Relaxed structures: Ni2Ga with Cu on 6 of 16 Ni sites and Al on 1 of 8 Ga sites

The cell and atoms relaxed within their starting symmetry. The learned potential PET-MAD chose the sites of any additives.

The crystal (AlCu6Ga7Ni10), relaxed in r2SCAN:
24
Lattice="6.4444 0.0055 0.0648 2.6253 5.8656 0.0169 2.6267 1.6394 7.4511" pbc="T T T"
Ni 4.481 1.576 0.337
Ga 2.671 3.082 0.579
Ni 7.149 4.598 1.01
Al 5.2 6.112 1.297
Ni 7.19 1.783 1.604
Cu 5.206 3.376 1.935
Cu 3.198 4.863 2.205
Ga 5.18 0.658 2.414
Ni 3.22 2.151 2.82
Ga 7.595 3.495 3.207
Ni 5.973 5.246 3.406
Cu 3.974 6.674 3.765
Ni 5.731 2.19 4.146
Ga 4.092 3.926 4.325
Cu 8.44 5.426 4.712
Ga 6.354 6.912 5.076
Ni 8.514 2.779 5.295
Cu 6.47 4.16 5.589
Ni 4.479 5.615 5.971
Ga 6.616 1.457 6.254
Ni 4.57 2.845 6.538
Ga 9.048 4.384 6.993
Ni 7.252 6.003 7.147
Cu 5.247 7.495 7.446
